Relaxed surfaces of Zr2Y2O7 (Fd-3m)

Miller indices refer to the conventional cell with roughly a = 10.4 Å. A slab's termination, or an adsorbate's site, needn't be the most stable one. Unless it was free, the lattice is the bulk crystal's, which may come from another functional.

A (331) slab (70 O, 20 Y and 20 Zr atoms), relaxed in r2SCAN with the first 43 atoms held:
110
Lattice="7.4195 0 0 3.7098 16.1705 0 0 0 27.252" pbc="T T F"
Zr 3.71 5.958 11.562
Zr 7.42 5.958 11.562
Y 5.565 14.043 11.562
Zr 9.274 14.043 11.562
O 5.565 5.037 11.779
O 3.451 12.826 12.115
O 7.679 12.826 12.115
O 1.855 2.484 12.38
O 5.565 2.128 12.464
O 3.969 10.272 12.716
O 7.161 10.272 12.716
Y 3.71 0.851 12.765
Y 7.42 0.851 12.765
O 3.969 7.6 12.814
O 7.161 7.6 12.814
Zr 5.565 8.936 12.765
Y 9.274 8.936 12.765
O 5.565 15.745 13.066
O 9.274 15.388 13.15
O 3.451 5.047 13.416
O 7.679 5.047 13.416
O 5.565 12.835 13.752
Zr 1.855 3.83 13.969
Y 5.565 3.83 13.969
Zr 3.71 11.915 13.969
Zr 7.42 11.915 13.969
O 9.274 10.995 14.186
O 3.451 2.613 14.522
O 7.679 2.613 14.522
O 5.565 8.442 14.788
O 1.855 8.085 14.872
O 3.969 0.059 15.124
O 7.161 0.059 15.124
Y 3.71 6.809 15.173
Y 7.42 6.809 15.173
O 3.451 13.558 15.221
O 7.679 13.558 15.221
Y 5.565 14.894 15.173
Zr 9.274 14.894 15.173
O 5.565 5.532 15.473
O 1.855 5.176 15.557
O 3.969 11.005 15.823
O 7.161 11.005 15.823
O 1.855 6.328 7.861
O 3.567 11.954 7.931
O 7.563 11.954 7.931
Y 5.565 13.027 7.942
Zr 9.274 13.029 8.017
O 3.56 14.559 7.959
O 7.569 14.559 7.959
O 1.855 3.502 8.325
O 5.565 4.148 8.4
Y 3.527 4.972 8.382
Y 7.603 4.972 8.382
O 5.565 0.841 8.651
O 3.814 9.227 8.71
O 7.316 9.227 8.71
O 1.855 0.635 8.814
Zr 3.779 0.056 9.09
Zr 7.35 0.056 9.09
Y 1.855 8.074 9.173
Zr 5.565 8.327 9.166
O 4.18 6.749 9.656
O 6.95 6.749 9.656
O 9.274 12.673 9.927
O 5.565 12.468 9.974
Zr 1.855 2.666 10.23
Y 3.688 10.993 10.207
Y 7.442 10.993 10.207
Y 5.565 3.041 10.422
O 3.311 4.253 10.437
O 7.818 4.253 10.437
O 3.684 1.653 10.497
O 7.446 1.653 10.497
O 5.565 9.563 10.69
O 9.274 9.856 10.694
O 3.58 15.172 10.827
O 7.55 15.172 10.827
O 1.855 6.922 11.222
O 5.565 2.65 16.187
Zr 3.712 1.662 16.506
Zr 7.417 1.662 16.506
Y 9.274 9.853 16.471
Zr 5.565 9.895 16.572
O 1.855 0.729 16.691
O 3.888 8.584 16.976
O 7.242 8.584 16.976
O 5.565 14.041 17.133
O 9.274 14.323 17.162
Y 5.565 4.512 17.353
O 3.765 5.992 17.388
O 7.364 5.992 17.388
Y 3.717 12.726 17.517
Y 7.413 12.726 17.517
O 3.353 3.414 17.584
O 7.776 3.414 17.584
Zr 1.855 4.785 17.585
O 9.274 11.607 17.703
O 5.565 11.302 17.987
O 4.16 0.625 18.162
O 6.969 0.625 18.162
Zr 3.569 7.529 18.643
Zr 7.56 7.529 18.643
Y 5.565 15.541 18.602
O 9.274 8.694 18.68
Zr 9.274 15.353 18.794
O 1.855 6.184 19.136
O 3.661 14.366 19.2
O 7.468 14.366 19.2
O 5.565 7.541 19.275

A (211) slab (70 O, 20 Y and 20 Zr atoms), relaxed in r2SCAN with the first 38 atoms held:
110
Lattice="7.4195 0 0 0 18.174 0 0 0 26.0092" pbc="T T F"
O 1.855 2.06 11.162
O 1.855 6.604 11.162
O 3.969 8.118 11.784
O 7.161 8.118 11.784
O 3.969 12.662 11.784
O 7.161 12.662 11.784
Zr 0 6.058 11.934
Zr 3.71 6.058 11.934
Y 0 15.145 11.934
Y 3.71 15.145 11.934
O 0.259 3.998 12.083
O 3.451 3.998 12.083
O 0.259 17.628 12.083
O 3.451 17.628 12.083
O 5.565 5.512 12.706
O 5.565 10.056 12.706
Zr 1.855 3.029 13.005
Y 5.565 3.029 13.005
O 1.855 9.844 13.005
Y 1.855 12.116 13.005
Zr 5.565 12.116 13.005
O 1.855 14.388 13.005
O 5.565 0.546 13.304
O 5.565 14.176 13.304
O 0.259 2.06 13.926
O 3.451 2.06 13.926
O 0.259 6.604 13.926
O 3.451 6.604 13.926
Zr 0 0 14.075
Zr 3.71 0 14.075
Y 0 9.087 14.075
Y 3.71 9.087 14.075
O 3.969 11.57 14.225
O 7.161 11.57 14.225
O 3.969 16.114 14.225
O 7.161 16.114 14.225
O 1.855 3.998 14.847
O 1.855 17.628 14.847
O 2.803 16.413 7.509
O 4.835 7.116 7.552
O 3.54 11.192 7.633
O 7.411 15.298 7.564
Y 3.735 9.153 7.846
Zr 3.882 17.891 7.75
O 5.486 3.633 8.459
O 1.58 12.855 8.499
Zr 5.459 5.606 8.605
Zr 1.588 14.913 8.596
O 2.037 8.177 8.709
O 5.326 17.228 8.699
O 1.75 3.878 8.939
Y 5.714 14.891 8.894
Y 1.831 6.083 9.074
O 5.65 12.577 9.113
O 3.191 0.814 9.221
Zr 3.541 12.177 9.367
O 3.59 14.285 9.416
O 0.104 0.67 9.708
O 7.061 5.869 9.77
O 4.074 9.891 9.83
Zr 0.115 12.188 9.804
Y 0.005 2.831 9.872
Y 3.583 3.032 9.928
O 3.935 5.503 9.859
O 7.124 10.113 9.965
O 0.126 14.34 9.959
O 1.87 16.164 10.377
O 1.945 11.409 10.642
Zr 1.751 18.119 10.682
Y 1.809 9.232 10.791
O 5.471 2.232 10.944
Y 5.687 18.101 10.917
Zr 5.617 9.23 10.98
O 5.564 15.904 11.017
O 5.564 8.328 14.992
Zr 5.617 15.002 15.029
O 5.471 3.826 15.065
Y 5.687 6.131 15.092
Y 1.809 15 15.219
Zr 1.751 6.113 15.327
O 1.945 12.823 15.367
O 1.87 8.068 15.632
O 7.124 14.119 16.044
Y 3.583 3.026 16.081
Y 0.005 3.227 16.137
O 0.126 9.892 16.05
O 7.061 0.189 16.239
O 3.935 0.555 16.15
Zr 0.115 12.044 16.205
O 4.074 14.341 16.179
O 0.104 5.388 16.301
O 3.59 9.947 16.593
Zr 3.541 12.055 16.642
O 3.191 5.244 16.788
O 5.65 11.655 16.896
Y 1.831 18.149 16.935
O 1.75 2.18 17.07
Y 5.714 9.341 17.115
O 5.326 7.004 17.311
O 2.037 16.055 17.3
Zr 5.459 0.452 17.404
Zr 1.588 9.319 17.414
O 5.486 2.425 17.55
O 1.58 11.377 17.51
Y 3.735 15.079 18.163
Zr 3.882 6.341 18.259
O 7.411 8.934 18.446
O 3.54 13.04 18.376
O 2.803 7.819 18.5
O 4.835 17.116 18.458

A (331) slab (70 O, 20 Y and 20 Zr atoms), relaxed in r2SCAN with the first 43 atoms held:
110
Lattice="7.4195 0 0 3.7098 16.1705 0 0 0 27.7698" pbc="T T F"
Zr 3.71 5.958 11.646
Zr 7.42 5.958 11.646
Y 5.565 14.043 11.646
Zr 9.274 14.043 11.646
O 5.565 5.037 11.863
O 3.451 12.826 12.199
O 7.679 12.826 12.199
O 5.565 2.128 12.548
O 1.855 2.484 12.464
Y 3.71 0.851 12.849
Y 7.42 0.851 12.849
Zr 5.565 8.936 12.849
Y 9.274 8.936 12.849
O 3.969 10.272 12.801
O 7.161 10.272 12.801
O 3.969 7.6 12.898
O 7.161 7.6 12.898
O 9.274 15.388 13.234
O 5.565 15.745 13.15
O 3.451 5.047 13.5
O 7.679 5.047 13.5
O 5.565 12.835 13.836
Zr 1.855 3.83 14.053
Y 5.565 3.83 14.053
Zr 3.71 11.915 14.053
Zr 7.42 11.915 14.053
O 9.274 10.995 14.27
O 3.451 2.613 14.606
O 7.679 2.613 14.606
O 5.565 8.442 14.872
O 1.855 8.085 14.956
O 3.969 0.059 15.208
O 7.161 0.059 15.208
Y 3.71 6.809 15.257
Y 7.42 6.809 15.257
O 3.451 13.558 15.305
O 7.679 13.558 15.305
Y 5.565 14.894 15.257
Zr 9.274 14.894 15.257
O 1.855 5.176 15.641
O 5.565 5.532 15.557
O 3.969 11.005 15.907
O 7.161 11.005 15.907
O 5.565 6.813 7.639
O 1.855 6.54 8.017
O 1.855 3.665 8.24
Y 3.791 5.485 8.28
Y 7.339 5.485 8.28
O 5.565 4.114 8.507
O 9.274 16.049 8.492
O 5.565 15.844 8.656
O 3.794 9.476 8.837
O 7.336 9.475 8.838
Zr 5.565 8.371 9.002
Zr 3.735 0.001 9.262
Zr 7.394 0.001 9.262
Y 9.276 8.283 9.307
O 4.124 6.965 9.909
O 7.004 6.964 9.91
Zr 1.855 3.072 10.033
O 3.658 1.722 10.129
O 7.472 1.722 10.128
O 9.276 12.827 10.077
O 5.564 12.378 10.308
Y 5.565 3.264 10.423
O 3.399 4.351 10.397
O 7.731 4.351 10.398
Y 3.755 11.05 10.491
Y 7.372 11.047 10.492
O 5.565 9.471 10.859
O 9.274 9.89 10.924
O 3.622 15.317 11.04
O 7.507 15.317 11.039
O 1.855 6.881 11.439
O 5.561 2.642 16.324
Y 9.277 9.86 16.309
Zr 3.72 1.704 16.555
Zr 7.407 1.703 16.553
Zr 5.563 9.688 16.62
O 1.852 0.745 16.776
O 3.773 8.562 17.04
O 7.357 8.56 17.027
O 5.572 14.058 17.225
O 9.273 14.246 17.254
O 3.695 5.992 17.371
O 7.437 5.997 17.38
Y 5.566 4.619 17.544
Y 3.7 12.839 17.505
Y 7.434 12.827 17.498
Zr 1.854 4.764 17.638
O 3.355 3.402 17.694
O 7.772 3.405 17.692
O 9.278 11.502 18.014
O 4.095 0.545 18.241
O 6.963 0.57 18.219
O 5.563 11.474 18.153
Y 5.625 15.618 18.649
Zr 3.701 7.387 18.725
Zr 7.428 7.407 18.72
O 5.58 8.863 18.918
Zr 9.284 15.356 18.872
O 9.257 8.665 19.132
O 1.865 6.184 19.166
O 5.556 6.381 19.205
O 3.632 14.3 19.269
O 7.489 14.291 19.267
Zr 5.567 10.573 19.945
Y 9.273 10.597 20.007
O 3.833 10.712 20.791
O 7.297 10.732 20.795

A (110) slab (42 O, 12 Y and 12 Zr atoms), relaxed in r2SCAN with the first 22 atoms held:
66
Lattice="7.4195 0 0 0 10.4928 0 0 0 24.8334" pbc="T T F"
Zr 0 0 11.36
Zr 3.71 0 11.36
O 5.565 0.945 11.36
O 1.855 3.569 11.36
O 5.565 3.935 11.36
Y 0 5.246 11.36
Y 3.71 5.246 11.36
O 1.855 6.558 11.36
O 5.565 6.924 11.36
O 1.855 9.547 11.36
O 0.259 1.312 12.956
O 3.451 1.312 12.956
O 3.969 9.181 12.956
O 7.161 9.181 12.956
Zr 1.855 2.623 13.215
Y 5.565 2.623 13.215
Y 1.855 7.87 13.215
Zr 5.565 7.87 13.215
O 0.259 3.935 13.474
O 3.451 3.935 13.474
O 3.969 6.558 13.474
O 7.161 6.558 13.474
O 5.565 5.209 6.884
O 1.855 5.283 6.884
O 1.855 1.571 7.592
Zr 0 5.246 7.639
Zr 3.71 5.246 7.639
O 5.565 8.922 7.592
O 5.565 1.247 7.841
O 1.855 9.246 7.841
Y 0 0 7.897
Y 3.71 0 7.897
O 0.068 3.867 9.008
O 3.641 3.867 9.008
O 3.778 6.625 9.008
O 7.351 6.625 9.008
Zr 1.855 2.578 9.304
Zr 5.565 7.915 9.304
Y 5.565 2.432 9.651
Y 1.855 8.061 9.651
O 0.303 1.325 9.765
O 3.407 1.325 9.765
O 4.013 9.167 9.765
O 7.116 9.167 9.765
O 5.565 1.317 14.993
O 1.855 9.176 14.993
O 1.855 1.559 15.089
O 5.565 4.207 15.096
O 1.855 6.286 15.096
O 5.565 8.934 15.089
Zr 0 5.246 15.209
Zr 3.71 5.246 15.209
Y 0 0 15.325
Y 3.71 0 15.325
O 0.48 3.907 16.589
O 3.229 3.907 16.589
O 4.19 6.586 16.589
O 6.939 6.586 16.589
Y 5.565 2.62 16.714
Y 1.855 7.873 16.714
Zr 1.855 2.388 16.881
Zr 5.565 8.105 16.881
O 0.028 1.414 17.108
O 3.681 1.414 17.108
O 3.738 9.079 17.108
O 7.391 9.079 17.108

A (111) slab (56 O, 16 Y and 16 Zr atoms), relaxed in r2SCAN with the first 38 atoms held:
88
Lattice="7.4195 0 0 0 12.851 0 0 0 27.416" pbc="T T F"
Zr 0 0 11.648
Zr 3.71 0 11.648
Zr 1.855 3.213 11.648
Y 5.565 3.213 11.648
Zr 0 6.425 11.648
Zr 3.71 6.425 11.648
Y 1.855 9.638 11.648
Zr 5.565 9.638 11.648
O 0.259 1.992 12.194
O 3.451 1.992 12.194
O 5.565 5.654 12.194
O 3.969 8.418 12.194
O 7.161 8.418 12.194
O 1.855 12.079 12.194
O 1.855 3.512 13.708
O 0.259 6.276 13.708
O 3.451 6.276 13.708
O 5.565 9.937 13.708
O 3.969 12.701 13.708
O 7.161 12.701 13.708
O 5.565 3.213 13.919
O 1.855 9.638 13.919
Y 0 2.142 14.677
Y 3.71 2.142 14.677
Zr 1.855 5.355 14.677
Y 5.565 5.355 14.677
Y 0 8.567 14.677
Y 3.71 8.567 14.677
Y 1.855 11.78 14.677
Zr 5.565 11.78 14.677
O 1.855 1.071 15.434
O 5.565 7.496 15.434
O 5.565 0.772 15.645
O 0.259 4.433 15.645
O 3.451 4.433 15.645
O 1.855 7.197 15.645
O 3.969 10.859 15.645
O 7.161 10.859 15.645
O 3.592 2.01 7.674
O 1.897 11.895 7.67
O 3.745 8.527 7.94
O 1.833 5.279 7.976
O 5.489 11.869 8.033
Zr 2.047 0.897 8.386
Y 3.702 10.628 8.639
Y 3.483 4.058 8.742
Y 2.054 7.374 8.743
Y 5.358 0.998 8.807
Zr 5.389 7.618 8.846
Y 0.009 11.012 8.778
Y 0.094 4.433 8.903
O 5.642 3.261 9.291
O 0.245 0.368 9.422
O 1.675 2.823 9.446
O 4.005 6.253 9.364
O 7.095 6.582 9.403
O 5.852 9.466 9.369
O 1.68 9.591 9.417
O 3.369 0.213 9.618
O 3.432 4.364 11.03
O 1.876 7.11 10.985
O 3.979 10.847 10.969
O 5.545 0.776 11.054
O 0.288 4.462 11.077
O 7.124 10.949 11.067
O 5.565 5.269 16.942
O 0.085 8.601 16.933
O 3.624 8.601 16.934
O 1.855 11.666 16.938
O 3.848 2.217 17.03
O 7.282 2.218 17.033
Y 1.857 1.082 17.582
Y 5.564 7.502 17.569
Zr 3.757 4.282 17.683
Zr 7.372 4.282 17.683
Zr 1.855 7.62 17.689
Zr 0.111 10.611 17.682
Zr 3.599 10.611 17.682
Zr 5.565 0.992 17.762
O 1.855 3.647 18.201
O 0.355 6.254 18.213
O 3.355 6.254 18.212
O 5.564 9.994 18.193
O 4.016 12.569 18.226
O 7.111 12.567 18.227
O 1.854 9.611 18.565
O 5.564 3.678 18.784
O 5.562 2.334 19.342

A (111) slab (112 O, 32 Y and 32 Zr atoms), relaxed in r2SCAN with the first 76 atoms held:
176
Lattice="14.839 0 0 -7.4195 12.851 0 0 0 27.416" pbc="T T F"
O -1.855 3.512 11.771
O 5.565 3.512 11.771
O -3.451 6.276 11.771
O -0.259 6.276 11.771
O 3.969 6.276 11.771
O 7.161 6.276 11.771
O -5.565 9.937 11.771
O 1.855 9.937 11.771
O -7.161 12.701 11.771
O -3.969 12.701 11.771
O 0.259 12.701 11.771
O 3.451 12.701 11.771
O 1.855 3.213 11.982
O 9.274 3.213 11.982
O -1.855 9.638 11.982
O 5.565 9.638 11.982
Y 0 2.142 12.739
Y 3.71 2.142 12.739
Y 7.42 2.142 12.739
Y 11.129 2.142 12.739
Zr -1.855 5.355 12.739
Y 1.855 5.355 12.739
Zr 5.565 5.355 12.739
Y 9.274 5.355 12.739
Y -3.71 8.567 12.739
Y 0 8.567 12.739
Y 3.71 8.567 12.739
Y 7.42 8.567 12.739
Zr -5.565 11.78 12.739
Y -1.855 11.78 12.739
Zr 1.855 11.78 12.739
Y 5.565 11.78 12.739
O 5.565 1.071 13.497
O 12.984 1.071 13.497
O 1.855 7.496 13.497
O 9.274 7.496 13.497
O 1.855 0.772 13.708
O 9.274 0.772 13.708
O -0.259 4.433 13.708
O 3.969 4.433 13.708
O 7.161 4.433 13.708
O 11.388 4.433 13.708
O -1.855 7.197 13.708
O 5.565 7.197 13.708
O -3.969 10.859 13.708
O 0.259 10.859 13.708
O 3.451 10.859 13.708
O 7.679 10.859 13.708
O 0.259 2.291 15.223
O 3.451 2.291 15.223
O 7.679 2.291 15.223
O 10.87 2.291 15.223
O 1.855 5.056 15.223
O 9.274 5.056 15.223
O -3.451 8.717 15.223
O -0.259 8.717 15.223
O 3.969 8.717 15.223
O 7.161 8.717 15.223
O -1.855 11.481 15.223
O 5.565 11.481 15.223
Zr 1.855 1.071 15.768
Y 5.565 1.071 15.768
Zr 9.274 1.071 15.768
Y 12.984 1.071 15.768
Zr 0 4.284 15.768
Zr 3.71 4.284 15.768
Zr 7.42 4.284 15.768
Zr 11.129 4.284 15.768
Zr -1.855 7.496 15.768
Y 1.855 7.496 15.768
Zr 5.565 7.496 15.768
Y 9.274 7.496 15.768
Zr -3.71 10.709 15.768
Zr 0 10.709 15.768
Zr 3.71 10.709 15.768
Zr 7.42 10.709 15.768
O 5.558 1.075 8.861
O 12.991 1.075 8.861
O 1.855 7.488 8.861
O 1.855 0.677 9.202
O 9.274 0.708 9.198
O 7.027 4.417 9.164
O 11.522 4.417 9.164
O -0.341 4.48 9.202
O 4.051 4.48 9.202
O -1.774 7.089 9.164
O 5.484 7.089 9.164
O 0.314 10.89 9.198
O 3.396 10.89 9.198
O -4.022 10.982 9.164
O 7.732 10.982 9.164
Zr 3.813 0.104 9.743
Zr 14.736 0.104 9.743
Zr 5.526 3.072 9.743
Zr 13.022 3.072 9.743
Zr 0.141 6.463 9.743
Zr 3.568 6.463 9.743
Zr 7.314 0.061 9.754
Zr 11.235 0.061 9.754
Y 9.274 3.087 9.815
Zr -3.572 6.346 9.775
Zr 7.282 6.346 9.775
Zr 1.855 9.517 9.754
Y -1.746 9.701 9.815
Y 5.456 9.701 9.815
Zr -5.565 9.797 9.775
Y 1.855 3.213 9.859
O 9.274 5.709 10.035
O -4.016 8.39 10.035
O 7.726 8.39 10.035
O -0.064 2.105 10.449
O 3.773 2.105 10.449
O 7.342 2.091 10.442
O 11.207 2.091 10.442
O 1.855 5.428 10.449
O 0.083 8.526 10.442
O 3.627 8.526 10.442
O -1.85 11.873 10.442
O 5.559 11.873 10.442
O -3.475 6.29 16.24
O 7.185 6.29 16.24
O -5.565 9.91 16.24
O 1.855 9.954 16.305
O 0.274 12.693 16.305
O 3.436 12.693 16.305
O -1.884 3.584 16.358
O 5.594 3.584 16.358
O -0.336 6.265 16.358
O 4.046 6.265 16.358
O -7.113 12.64 16.358
O -4.017 12.64 16.358
O 9.274 1.384 17.791
O 1.855 1.479 17.798
O 0.354 4.079 17.798
O 3.356 4.079 17.798
O -0.271 10.553 17.791
O 3.981 10.553 17.791
O 5.545 1.082 17.905
O 13.004 1.082 17.905
O 7.899 4.26 17.872
O 10.65 4.26 17.872
O 1.855 7.473 17.905
O -2.074 7.923 17.872
O 5.784 7.923 17.872
O -3.45 10.306 17.872
O 7.16 10.306 17.872
O 9.274 7.496 18.267
Y -3.509 6.309 18.441
Y 7.218 6.309 18.441
Y -5.565 9.871 18.441
Y 7.397 0.013 18.768
Y 11.152 0.013 18.768
Y 0.028 0.132 18.776
Y 3.682 0.132 18.776
Y -1.726 3.171 18.776
Y 5.436 3.171 18.776
Y 0.101 6.335 18.776
Y 3.609 6.335 18.776
Y 1.855 9.612 18.768
Zr 9.274 2.911 18.956
Zr -1.593 9.789 18.956
Zr 5.303 9.789 18.956
Zr 1.855 3.213 19.076
O -1.832 5.341 19.328
O 5.541 5.341 19.328
O -5.565 11.807 19.328
O 1.855 11.78 19.282
O 0.096 2.198 19.714
O 3.613 2.198 19.714
O 7.535 2.171 19.677
O 11.014 2.171 19.677
O 1.855 5.243 19.714
O -0.083 8.653 19.677
O 3.793 8.653 19.677
O -1.822 11.665 19.677
O 5.532 11.665 19.677
